Relaxed structures from a DFT study of an O vacancy near the interface of Hf0.5Zr0.5O2/SiO2 on Si(001)

They can include metastable forms and reference structures, such as a clean host or a free molecule. Learned potentials proposed many of the starting structures, and made any amorphous part.

A periodic cell (H4Hf17O129Si122Zr16, charge +2), relaxed in r2SCAN:
288
Lattice="10.8885 0 0 0 10.8885 0 1.0861 -0.355 38.0228" pbc="T T T"
O 2.856 2.765 0.186
Si 4.039 3.885 0.242
O 8.326 8.133 0.248
Si 9.465 9.29 0.234
Si 2.017 7.064 0.35
Si 1.595 1.756 0.376
Si 4.121 9.413 0.392
Si 7.514 1.822 0.523
Si 7.214 6.976 0.479
Si 9.197 3.604 0.568
Si 0.254 8.169 1.546
Si 2.84 0.077 1.604
Si 5.684 2.807 1.647
Si 8.484 0.048 1.706
Si 3.038 5.481 1.725
Si 5.643 8.214 1.737
Si 0.103 2.783 1.841
Si 8.329 5.394 1.801
Si 4.281 1.403 2.957
Si 1.567 4.172 3.049
Si 9.798 6.814 2.983
Si 1.541 9.558 2.984
Si 7.043 9.592 3.028
Si 4.349 6.828 3.117
Si 9.785 1.319 3.18
Si 6.935 4.122 3.151
Si 5.639 0.051 4.384
Si 2.937 2.756 4.381
Si 0.221 5.504 4.444
Si 2.919 8.215 4.394
Si 8.412 8.185 4.373
Si 0.261 -0.031 4.492
Si 8.356 2.728 4.452
Si 5.65 5.487 4.536
Si 1.609 1.391 5.784
Si 6.988 1.38 5.782
Si 4.259 4.101 5.799
Si 9.741 4.112 5.776
Si 1.576 6.861 5.778
Si 7.063 6.855 5.8
Si 9.744 9.517 5.791
Si 4.295 9.567 5.759
Si 8.369 0.012 7.129
Si 0.221 2.746 7.149
Si 2.956 0.037 7.172
Si 5.643 2.748 7.153
Si 2.917 5.488 7.15
Si 8.397 5.469 7.177
Si 0.211 8.176 7.175
Si 5.668 8.21 7.15
Si 4.318 1.398 8.531
Si 9.721 1.379 8.485
Si 1.568 4.132 8.503
Si 7.005 4.101 8.507
Si 4.302 6.828 8.499
Si 9.748 6.827 8.544
Si 1.577 9.546 8.505
Si 7.032 9.562 8.514
Si 5.697 0.042 9.892
Si 11.061 -0.005 9.853
Si 8.352 2.723 9.88
Si 2.958 2.8 9.864
Si 5.654 5.463 9.887
Si 11.102 5.461 9.907
Si 2.955 8.197 9.879
Si 8.371 8.192 9.904
Si 1.566 1.392 11.093
Si 9.688 4.103 11.214
Si 1.589 6.838 11.233
Si 6.993 6.831 11.245
Si 4.36 9.548 11.214
Si 7.029 1.374 11.308
Si 4.322 4.12 11.294
Si 9.709 9.553 11.286
Si 2.969 0.099 12.442
Si 11.065 2.67 12.472
Si 2.966 5.532 12.635
Si 8.342 5.472 12.62
Si 11.111 8.185 12.611
Si 8.33 -0.026 12.729
Si 5.681 2.745 12.695
Si 5.685 8.198 12.669
Si 1.531 4.063 13.736
Si 1.671 9.614 13.771
Si 4.284 1.325 13.963
Si 9.787 1.334 13.952
Si 9.738 6.828 13.963
Si 7.013 4.132 14.066
Si 4.25 6.939 14.07
Si 7.003 9.498 14.187
Si 2.625 2.54 15.11
Si 10.949 5.2 15.123
Si 0.559 0.191 15.212
Si 8.731 2.971 15.246
Si 3.276 8.789 15.272
Si 5.101 10.423 15.289
Si 5.841 5.782 15.365
Si 8.249 7.861 15.509
O 1.564 1.407 15.617
O 9.853 4.092 15.689
O 7.062 6.779 15.772
H 0.86 5.83 16.192
O 3.053 3.354 16.434
O 8.183 2.191 16.559
O 11.207 10.248 16.594
H 5.389 -0.029 16.683
O 2.483 8.653 16.716
O 5.084 5.453 16.757
O 8.917 8.121 16.976
Si 1.286 9.367 17.592
O 6.484 3.608 17.857
Si 2.583 3.398 17.995
O 10.025 5.928 17.977
Si 7.848 2.752 18.057
O 1.06 3.999 18.079
Si 5.308 4.678 18.164
Si 9.782 7.513 18.236
O 11.223 8.249 18.254
O 9.223 3.499 18.519
O 2.663 1.905 18.575
O 3.825 4.221 18.662
Si 10.5 4.523 18.672
O 1.982 10.275 18.72
O 7.396 1.564 19.018
O 5.939 5.601 19.323
Si 2.073 0.777 19.565
O 8.989 7.745 19.645
O 0.569 1.279 19.919
O 6.641 10.114 20
O 10.741 4.799 20.228
Si 7.516 0.578 20.291
O 9.118 0.29 20.415
Si 6.384 5.238 20.847
O 2.952 0.607 20.896
Si 10.372 1.047 21.075
O 7.837 4.592 21.088
Si 9.205 8.031 21.242
Hf 5.996 8.848 21.354
O 5.3 4.187 21.475
O 6.371 6.714 21.535
O 10.408 8.983 21.531
O 7.096 1.235 21.692
O 3.274 5.777 21.709
O 10.023 2.439 21.898
Zr 9.731 4.497 21.857
O 4.147 8.262 21.935
O 9.345 6.638 22.113
O 7.873 8.634 22.06
O 2.869 3.159 22.196
Si 3.905 4.382 22.24
O 1.551 7.693 22.191
O 10.997 0.298 22.371
Si 3.023 7.199 22.42
O 5.391 10.319 22.614
Hf 3.165 1.063 22.818
Zr 0.683 9.242 23.144
O 11.313 4.816 23.179
O 2.569 9.992 23.311
Zr 7.595 6.673 23.385
Hf 6.592 0.886 23.586
O 4.905 1.975 23.617
O 1.597 1.83 23.762
O 3.851 4.608 23.899
O 6.476 5.038 23.87
Hf 10.437 1.566 23.985
O 8.419 2.009 24.045
O 8.87 4.893 23.97
O 3.344 7.215 24.092
O 5.88 7.639 24.102
Hf 1.855 3.84 24.22
Zr 4.431 9.224 24.172
O 11.479 7.849 24.721
O 10.625 -0.232 24.8
Zr 10.442 6.036 24.794
O 8.737 7.48 24.852
O 6.264 10.171 24.92
Hf 5.037 5.948 25.03
O 3.725 0.341 25.11
Zr 7.53 3.642 25.097
O 10.995 3.091 25.306
O 1.404 5.488 25.513
O 6.588 1.704 25.589
Zr 4.545 2.235 25.778
O 2.704 3.03 25.954
O 5.59 4.05 25.984
Hf 2.151 7.336 26.065
O 3.712 8.779 26.09
O 6.715 6.278 26.376
O 3.774 6.065 26.57
O 8.638 9.749 26.587
O 9.785 5.991 26.672
Hf 10.536 10.456 26.848
Zr 6.838 10.627 26.808
O 1.462 0.798 26.912
Hf 8.314 7.59 26.855
O 1.269 9.135 26.937
O 7.974 3.742 27.028
Zr 3.023 10.484 26.973
O 9.939 1.483 27.141
Hf 0.927 2.734 27.216
O 4.726 0.895 27.407
O 6.534 8.782 27.628
Zr 6.481 4.947 27.954
O 1.867 6.877 28.1
O 9.954 7.922 28.123
O 7.315 1.115 28.236
O 10.396 3.923 28.277
O 2.254 3.761 28.392
Hf 8.886 2.501 28.49
O 4.9 3.65 28.501
Zr 3.334 5.487 28.554
O 8.027 6.143 28.636
Hf 9.966 5.861 28.834
O 5.199 6.406 28.931
O 10.615 10.345 28.947
O 2.776 9.722 28.961
Zr 11.71 8.529 29.066
Zr 5.619 1.862 29.217
O 0.939 1.862 29.437
Hf 5.784 8.325 29.468
O 7.221 3.373 29.562
O 5.432 10.463 29.707
O 3.783 1.513 29.985
O 11.069 6.941 30.216
Hf 2.38 2.961 30.288
O 9.277 1.887 30.376
O 2.848 5.133 30.444
O 7.384 8.157 30.468
Hf 3.633 10.366 30.598
Zr 10.907 0.502 30.683
O 9.555 4.664 30.808
O 4.421 8.471 30.978
O 0.911 9.367 30.996
Zr 7.895 3.267 31.515
O 2.028 0.879 31.674
O 1.068 3.647 31.752
Si 10.596 4.486 32.023
Si 7.715 8.39 32.029
O 3.584 3.409 32.092
O 7.079 4.993 32.154
Hf 11.169 7.844 32.215
O 9.176 7.84 32.319
O 9.875 0.149 32.405
Si 5.022 2.671 32.448
O 2.4 7.229 32.361
O 7.469 9.945 32.369
Zr 2.561 5.171 32.552
O 7.702 1.678 32.673
O 11.237 5.796 32.704
O 3.302 9.897 32.794
O 6.502 7.616 32.881
Si 8.38 0.247 32.992
O 4.364 1.207 32.956
Hf 4.058 7.987 33.037
Si 2.866 0.557 33.056
O 9.756 3.588 33.14
O 4.722 5.974 33.055
Si 6.366 5.965 33.198
O 5.451 3.414 33.915
O 11.212 8.713 34.016
O 1.999 0.83 34.368
O 2.414 5.224 34.528
O 8.215 0.084 34.621
O 7.187 5.845 34.611
Si 9.986 3.447 34.787
O 3.415 7.652 34.921
O 11.505 2.896 35.157
O 8.789 2.523 35.335
O 3.489 2.616 35.444
Si 5.114 2.865 35.4
O 9.647 4.918 35.366
O 9.264 7.478 35.36
Si 10.762 8.15 35.436
Si 1.977 1.997 35.489
Si 8.497 6.064 35.544
Si 2.441 6.49 35.521
Si 7.785 1.274 35.614
O 6.183 1.627 35.607
O 11.832 7.019 35.881
O 5.444 3.851 36.69
O 10.792 9.257 36.679
O 1.877 1.298 36.969
O 2.885 5.906 36.993
O 8.131 0.81 37.13
O 7.889 5.995 37.065
H 5.853 9.625 37.205
H 10.792 3.707 37.285
O 4.119 7.919 37.981

A periodic cell (H4Hf17O129Si122Zr16, charge +1, net moment 1 μB), relaxed in HSE06:
288
Lattice="10.8885 0 0 0 10.8885 0 1.0861 -0.355 38.0228" pbc="T T T"
O 2.846 2.725 0.196
O 8.316 8.119 0.204
Si 9.453 9.278 0.287
Si 4.002 3.863 0.414
Si 1.995 7.066 0.411
Si 1.585 1.726 0.465
Si 7.2 6.98 0.505
Si 4.093 9.4 0.454
Si 7.496 1.808 0.578
Si 9.162 3.581 0.64
Si 0.228 8.158 1.569
Si 8.461 0.025 1.725
Si 2.818 0.054 1.656
Si 5.666 2.772 1.702
Si 8.292 5.394 1.819
Si 2.988 5.483 1.786
Si 5.625 8.195 1.757
Si 0.085 2.768 1.88
Si 4.258 1.377 3.017
Si 9.77 6.802 3.018
Si 1.515 9.535 3.028
Si 1.529 4.163 3.112
Si 7.019 9.576 3.063
Si 9.762 1.297 3.209
Si 6.919 4.11 3.185
Si 4.335 6.817 3.159
Si 5.618 0.026 4.408
Si 2.912 2.747 4.402
Si 2.903 8.201 4.411
Si 8.391 8.175 4.385
Si 8.34 2.713 4.459
Si 0.189 5.5 4.471
Si 0.239 10.844 4.511
Si 5.633 5.472 4.557
Si 1.59 1.379 5.806
Si 6.969 1.37 5.797
Si 4.237 4.089 5.821
Si 9.716 4.098 5.799
Si 7.046 6.844 5.821
Si 1.556 6.854 5.799
Si 4.273 9.55 5.788
Si 9.721 9.505 5.811
Si 8.351 0.006 7.125
Si 11.09 2.737 7.147
Si 2.898 5.482 7.149
Si 2.938 0.028 7.175
Si 5.624 2.736 7.15
Si 8.378 5.458 7.18
Si 5.65 8.197 7.153
Si 11.083 8.169 7.176
Si 4.303 1.388 8.536
Si 9.704 1.37 8.487
Si 1.551 4.124 8.502
Si 6.984 4.091 8.508
Si 4.282 6.817 8.504
Si 9.734 6.817 8.547
Si 1.558 9.537 8.51
Si 7.017 9.556 8.513
Si 11.045 -0.012 9.835
Si 2.945 2.796 9.843
Si 5.684 0.033 9.876
Si 8.335 2.717 9.858
Si 5.636 5.455 9.869
Si 11.09 5.453 9.891
Si 2.941 8.191 9.865
Si 8.358 8.189 9.883
Si 1.552 1.39 11.073
Si 9.673 4.097 11.196
Si 1.576 6.831 11.224
Si 6.978 6.828 11.223
Si 4.347 9.543 11.204
Si 7.017 1.367 11.292
Si 4.306 4.114 11.277
Si 9.695 9.548 11.271
Si 2.962 0.099 12.397
Si 11.048 2.665 12.426
Si 2.958 5.526 12.606
Si 8.333 5.48 12.57
Si 5.674 8.188 12.637
Si 11.099 8.186 12.58
Si 8.32 -0.029 12.699
Si 5.667 2.739 12.657
Si 1.517 4.051 13.699
Si 1.665 9.619 13.737
Si 4.271 1.321 13.929
Si 9.777 1.336 13.924
Si 9.721 6.832 13.935
Si 7.009 4.136 14.014
Si 4.251 6.92 14.052
Si 6.995 9.49 14.157
Si 0.557 0.199 15.149
Si 2.611 2.529 15.051
Si 10.926 5.192 15.059
Si 8.72 2.987 15.174
Si 3.276 8.779 15.203
Si 5.085 10.407 15.231
Si 5.857 5.77 15.312
Si 8.23 7.86 15.47
O 1.559 1.406 15.605
O 9.833 4.098 15.671
O 7.052 6.779 15.772
H 0.821 5.811 16.15
O 3.038 3.361 16.386
O 8.154 2.225 16.507
O 11.196 10.255 16.547
H 5.354 -0.056 16.635
O 5.148 5.381 16.73
O 2.486 8.652 16.671
O 8.892 8.11 16.97
Si 1.282 9.366 17.505
Si 2.579 3.409 17.928
Si 7.868 2.722 18.011
O 6.463 3.522 17.98
O 10.026 5.94 18.007
O 1.064 4.011 18.078
Si 5.311 4.64 18.138
Si 9.787 7.53 18.196
O 11.225 8.264 18.217
O 2.646 1.92 18.528
O 9.22 3.498 18.501
O 3.816 4.216 18.631
Si 10.496 4.516 18.629
O 1.961 10.268 18.667
O 7.533 1.479 18.964
O 5.924 5.575 19.32
Si 2.051 0.775 19.468
O 9.046 7.767 19.657
O 11.444 1.274 19.882
O 6.685 10.086 19.994
O 10.713 4.746 20.214
Si 7.559 0.551 20.262
O 9.141 0.237 20.519
O 2.935 0.611 20.811
Si 6.363 5.198 20.828
Si 10.416 1.03 21.073
O 7.815 4.572 21.134
Si 9.213 7.999 21.251
Hf 6.009 8.794 21.293
O 5.277 4.16 21.474
O 6.342 6.664 21.543
O 7.079 1.246 21.635
O 3.264 5.776 21.734
O 10.358 8.971 21.677
Zr 9.724 4.474 21.817
O 10.049 2.409 21.921
O 4.168 8.251 21.971
O 7.851 8.553 22.049
O 9.348 6.595 22.113
O 2.823 3.175 22.17
Si 3.884 4.369 22.225
O 1.572 7.717 22.208
O 11.128 0.312 22.35
Si 3.033 7.201 22.434
O 5.47 10.244 22.59
Hf 3.098 1.065 22.703
O 11.279 4.8 23.185
Zr 0.718 9.256 23.167
O 2.626 10.006 23.31
Zr 7.581 6.623 23.355
Hf 6.588 0.873 23.509
O 4.848 1.896 23.531
O 1.623 1.845 23.783
O 3.856 4.558 23.896
O 6.472 4.999 23.886
Hf 10.462 1.578 23.964
O 8.428 1.989 24.05
O 8.859 4.879 23.993
O 3.353 7.2 24.104
O 5.888 7.592 24.124
Hf 1.837 3.85 24.221
Zr 4.468 9.21 24.152
O 11.483 7.863 24.733
O 10.656 -0.22 24.786
Zr 10.438 6.049 24.753
O 8.728 7.442 24.827
O 6.3 10.159 24.885
Hf 5.036 5.917 25.035
Zr 7.526 3.624 25.09
O 3.778 0.3 25.165
O 11.011 3.067 25.32
O 6.543 1.709 25.51
O 1.39 5.501 25.489
Zr 4.511 2.233 25.647
O 2.703 3.047 25.963
O 5.589 4.027 25.997
Hf 2.164 7.33 26.067
O 3.723 8.771 26.082
O 6.719 6.269 26.391
O 8.697 9.73 26.535
O 3.77 6.05 26.574
O 9.811 6.001 26.65
Zr 6.93 10.594 26.726
Hf 8.349 7.564 26.824
Hf 10.593 10.457 26.835
O 1.494 0.79 26.901
O 7.953 3.732 27.032
O 1.309 9.14 26.951
Zr 3.051 10.476 26.966
O 9.983 1.475 27.159
Hf 0.969 2.729 27.233
O 4.661 1.034 27.392
O 6.584 8.804 27.589
Zr 6.493 4.973 27.949
O 1.892 6.887 28.111
O 9.989 7.924 28.106
O 7.33 1.1 28.156
O 10.412 3.916 28.271
Hf 8.888 2.498 28.445
O 2.278 3.777 28.425
O 4.923 3.726 28.547
Zr 3.363 5.497 28.567
O 8.074 6.107 28.632
Hf 10.023 5.879 28.806
O 5.218 6.451 28.906
O 10.644 10.357 28.942
Zr 5.597 1.846 29.048
O 2.772 9.777 28.987
Zr 0.838 8.546 29.077
Hf 5.801 8.366 29.432
O 1.065 1.84 29.465
O 7.206 3.298 29.611
O 5.415 10.484 29.589
O 3.965 1.593 30.175
O 11.1 6.966 30.204
O 9.377 1.949 30.319
Hf 2.456 2.994 30.331
O 7.406 8.2 30.421
O 2.921 5.136 30.457
Hf 3.671 10.398 30.609
Zr 10.944 0.519 30.674
O 9.627 4.687 30.843
O 4.483 8.543 30.979
O 0.902 9.403 31.002
Zr 8.053 3.325 31.468
O 2.073 0.898 31.711
O 1.138 3.697 31.764
Si 7.739 8.412 31.985
Si 10.667 4.514 32.064
O 3.623 3.481 32.162
O 7.035 4.911 32.156
O 9.818 0.242 32.346
O 9.204 7.882 32.257
Hf 11.191 7.893 32.252
O 7.455 9.957 32.335
O 2.448 7.294 32.358
O 7.591 1.701 32.463
Zr 2.591 5.261 32.578
O 11.291 5.84 32.711
Si 4.91 2.746 32.783
O 6.55 7.602 32.822
O 3.368 9.941 32.796
Si 8.317 0.309 32.93
O 4.757 6.014 33.043
Si 2.855 0.56 33.123
O 4.339 1.262 33.14
O 9.812 3.599 33.144
Hf 4.115 8.021 33.074
Si 6.402 5.963 33.19
O 11.187 8.771 34.02
O 5.406 3.519 34.126
O 1.978 0.824 34.416
O 8.117 0.204 34.542
O 2.474 5.28 34.518
O 7.243 5.867 34.572
Si 9.997 3.46 34.829
O 3.464 7.676 34.912
O 11.499 2.879 35.187
O 8.745 2.571 35.276
O 9.289 7.492 35.325
O 9.671 4.944 35.352
O 3.455 2.621 35.505
Si 10.77 8.191 35.464
Si 1.956 1.968 35.582
Si 5.071 2.9 35.613
Si 8.521 6.09 35.568
Si 2.481 6.526 35.555
Si 7.763 1.327 35.651
O 6.16 1.672 35.678
O 11.863 7.054 35.802
O 10.803 9.256 36.709
O 5.414 3.884 36.849
O 1.868 1.256 37.027
O 2.88 5.941 37.008
O 8.183 0.843 37.116
O 7.89 6.017 37.053
H 10.714 3.641 37.323
H 5.817 9.622 37.262
O 4.094 7.915 38.002

A periodic cell (H4Hf17O129Si122Zr16), relaxed in HSE06:
288
Lattice="10.8885 0 0 0 10.8885 0 1.0861 -0.355 38.0228" pbc="T T T"
O 2.86 2.728 0.161
O 8.324 8.111 0.222
Si 4.037 3.853 0.281
Si 9.463 9.267 0.272
Si 1.601 1.728 0.407
Si 2.01 7.057 0.386
Si 4.11 9.393 0.435
Si 7.21 6.968 0.508
Si 7.505 1.801 0.569
Si 9.176 3.573 0.619
Si 2.83 0.057 1.622
Si 0.246 8.151 1.551
Si 8.48 0.02 1.712
Si 5.673 2.784 1.658
Si 3.033 5.46 1.719
Si 0.106 2.757 1.846
Si 8.313 5.383 1.812
Si 5.638 8.192 1.75
Si 4.274 1.382 2.982
Si 9.79 6.796 3.003
Si 1.532 9.535 3.003
Si 7.037 9.573 3.05
Si 1.562 4.157 3.065
Si 4.344 6.8 3.131
Si 9.784 1.294 3.189
Si 6.926 4.103 3.164
Si 5.632 0.029 4.384
Si 2.929 2.742 4.376
Si 8.352 2.706 4.438
Si 0.219 5.488 4.44
Si 2.916 8.191 4.386
Si 8.407 8.168 4.371
Si 5.646 5.468 4.539
Si 0.256 10.839 4.494
Si 1.607 1.376 5.787
Si 6.984 1.364 5.781
Si 4.251 4.083 5.804
Si 9.735 4.093 5.773
Si 1.571 6.847 5.781
Si 7.06 6.839 5.805
Si 4.288 9.545 5.763
Si 9.737 9.5 5.797
Si 8.364 0 7.114
Si 0.215 2.731 7.131
Si 5.639 2.731 7.137
Si 2.912 5.476 7.135
Si 5.664 8.194 7.137
Si 2.953 0.021 7.157
Si 8.396 5.452 7.161
Si 0.208 8.161 7.162
Si 4.316 1.382 8.523
Si 9.718 1.365 8.475
Si 1.562 4.119 8.491
Si 7.001 4.085 8.496
Si 4.296 6.814 8.491
Si 9.746 6.81 8.536
Si 1.573 9.532 8.497
Si 7.029 9.55 8.504
Si 11.058 -0.018 9.826
Si 2.956 2.789 9.835
Si 5.696 0.028 9.868
Si 8.349 2.712 9.851
Si 5.65 5.449 9.858
Si 11.101 5.446 9.884
Si 2.954 8.186 9.856
Si 8.369 8.181 9.876
Si 1.562 1.384 11.07
Si 9.685 4.09 11.195
Si 1.588 6.826 11.217
Si 6.989 6.82 11.22
Si 4.357 9.54 11.2
Si 7.028 1.363 11.287
Si 4.318 4.111 11.27
Si 9.708 9.542 11.264
Si 2.969 0.093 12.399
Si 11.061 2.659 12.431
Si 2.97 5.523 12.604
Si 8.34 5.468 12.573
Si 5.684 8.184 12.632
Si 11.111 8.179 12.575
Si 8.332 -0.035 12.694
Si 5.678 2.736 12.655
Si 1.532 4.048 13.704
Si 1.672 9.613 13.742
Si 4.279 1.319 13.928
Si 9.784 1.33 13.928
Si 9.732 6.824 13.931
Si 7.014 4.129 14.026
Si 4.259 6.923 14.053
Si 7.007 9.483 14.152
Si 2.624 2.527 15.064
Si 10.934 5.185 15.062
Si 0.563 0.192 15.157
Si 8.724 2.974 15.189
Si 3.284 8.782 15.214
Si 5.098 10.405 15.227
Si 5.858 5.772 15.32
Si 8.246 7.854 15.469
O 1.567 1.4 15.594
O 9.84 4.091 15.663
O 7.065 6.774 15.765
H 0.828 5.806 16.152
O 3.041 3.339 16.408
O 8.173 2.211 16.525
H 5.374 -0.056 16.629
O 11.212 10.262 16.561
O 5.135 5.41 16.734
O 2.501 8.671 16.685
O 8.912 8.107 16.96
Si 1.297 9.38 17.532
O 6.478 3.557 17.927
Si 7.867 2.735 18.023
Si 2.584 3.401 17.956
O 10.043 5.943 18.008
O 1.069 4.012 18.089
Si 5.317 4.658 18.142
Si 9.796 7.532 18.205
O 11.234 8.27 18.221
O 9.226 3.505 18.5
O 2.65 1.922 18.575
O 3.826 4.218 18.634
Si 10.503 4.522 18.653
O 1.974 10.279 18.695
O 7.484 1.523 18.994
O 5.933 5.581 19.323
Si 2.06 0.777 19.529
O 9.036 7.775 19.646
O 11.444 1.264 19.915
O 6.654 10.112 20.008
O 10.715 4.756 20.23
Si 7.532 0.574 20.286
O 9.12 0.264 20.491
Si 6.372 5.222 20.841
O 2.933 0.618 20.873
Si 10.388 1.038 21.09
O 7.819 4.582 21.126
Si 9.209 8.015 21.246
Hf 6.001 8.827 21.333
O 5.281 4.189 21.485
O 6.356 6.694 21.538
O 10.379 8.97 21.632
O 7.073 1.246 21.672
O 3.261 5.792 21.727
Zr 9.723 4.487 21.848
O 10.035 2.426 21.92
O 4.157 8.266 21.949
O 9.334 6.612 22.104
O 7.862 8.591 22.052
O 2.852 3.18 22.206
Si 3.891 4.396 22.246
O 1.565 7.722 22.209
O 11.047 0.303 22.378
Si 3.029 7.217 22.434
O 5.438 10.281 22.624
Hf 3.132 1.072 22.783
O 11.283 4.806 23.195
Zr 0.701 9.256 23.171
O 2.6 10.004 23.32
Zr 7.586 6.654 23.374
Hf 6.589 0.887 23.565
O 4.877 1.939 23.601
O 1.599 1.846 23.767
O 3.847 4.614 23.903
O 6.474 5.034 23.89
Hf 10.444 1.578 23.987
O 8.858 4.896 23.988
O 8.418 2.012 24.052
O 3.35 7.23 24.103
O 5.883 7.627 24.115
Hf 1.848 3.851 24.234
Zr 4.449 9.229 24.181
O 11.472 7.859 24.73
O 10.636 -0.221 24.803
Zr 10.431 6.047 24.787
O 8.724 7.461 24.843
O 6.261 10.185 24.934
Hf 5.039 5.943 25.048
O 3.733 0.332 25.149
Zr 7.517 3.643 25.104
O 11.008 3.079 25.322
O 1.389 5.504 25.502
O 6.572 1.719 25.56
Zr 4.535 2.214 25.755
O 2.711 3.032 25.954
O 5.585 4.042 25.997
Hf 2.154 7.341 26.075
O 3.71 8.788 26.092
O 6.707 6.281 26.396
O 3.762 6.066 26.575
O 8.646 9.757 26.583
O 9.79 6.007 26.665
Zr 6.856 10.634 26.804
O 1.478 0.792 26.92
Hf 8.32 7.587 26.851
Hf 10.552 10.462 26.855
O 7.966 3.75 27.024
O 1.283 9.141 26.95
Zr 3.033 10.482 26.991
O 9.954 1.484 27.157
Hf 0.943 2.729 27.237
O 4.725 0.93 27.409
O 6.547 8.811 27.63
Zr 6.489 4.954 27.961
O 1.893 6.896 28.111
O 9.965 7.925 28.119
O 7.306 1.137 28.215
O 10.398 3.93 28.272
O 2.265 3.779 28.394
Hf 8.889 2.509 28.491
O 4.919 3.686 28.539
Zr 3.348 5.498 28.569
O 8.035 6.149 28.627
Hf 9.975 5.871 28.834
O 5.206 6.426 28.921
O 10.632 10.346 28.945
O 2.785 9.738 28.977
Zr 11.715 8.533 29.074
Zr 5.622 1.882 29.212
O 0.959 1.871 29.437
Hf 5.79 8.346 29.471
O 7.236 3.372 29.567
O 5.443 10.485 29.697
O 3.802 1.534 29.986
O 11.079 6.946 30.201
Hf 2.396 2.981 30.296
O 9.297 1.885 30.356
O 2.86 5.138 30.44
O 7.388 8.177 30.466
Hf 3.657 10.391 30.611
Zr 10.917 0.505 30.677
O 9.57 4.655 30.82
O 4.443 8.5 30.98
O 0.89 9.367 30.989
Zr 7.909 3.272 31.522
O 2.028 0.873 31.665
O 1.088 3.66 31.753
Si 10.612 4.484 32.037
Si 7.733 8.39 32.028
O 3.599 3.428 32.084
O 7.085 4.977 32.169
Hf 11.182 7.85 32.237
O 9.191 7.833 32.287
O 9.884 0.16 32.379
O 2.421 7.23 32.355
O 7.495 9.94 32.379
Si 5.026 2.677 32.459
O 7.72 1.673 32.631
Zr 2.576 5.179 32.567
O 11.262 5.8 32.691
O 3.301 9.901 32.784
O 4.353 1.201 32.911
O 6.527 7.609 32.872
Si 8.398 0.253 32.993
Si 2.859 0.557 33.057
O 4.744 5.988 33.052
Hf 4.069 7.99 33.054
O 9.781 3.59 33.15
Si 6.386 5.963 33.211
O 5.441 3.394 33.928
O 11.189 8.717 34.022
O 1.995 0.832 34.36
O 2.447 5.25 34.515
O 8.234 0.102 34.612
O 7.202 5.849 34.614
Si 10.002 3.444 34.812
O 3.426 7.66 34.911
O 11.521 2.888 35.162
O 8.797 2.518 35.312
O 9.271 7.466 35.347
O 3.495 2.589 35.425
Si 5.12 2.847 35.429
O 9.648 4.914 35.366
Si 1.986 1.975 35.518
Si 2.458 6.5 35.54
Si 10.759 8.152 35.459
Si 7.801 1.273 35.636
O 6.2 1.612 35.584
Si 8.502 6.062 35.575
O 11.84 7.014 35.836
O 5.447 3.816 36.709
O 10.8 9.235 36.699
O 1.893 1.267 36.974
O 2.887 5.925 36.997
O 8.15 0.822 37.136
O 7.888 5.994 37.074
H 5.844 9.608 37.246
H 10.73 3.64 37.307
O 4.108 7.91 37.989
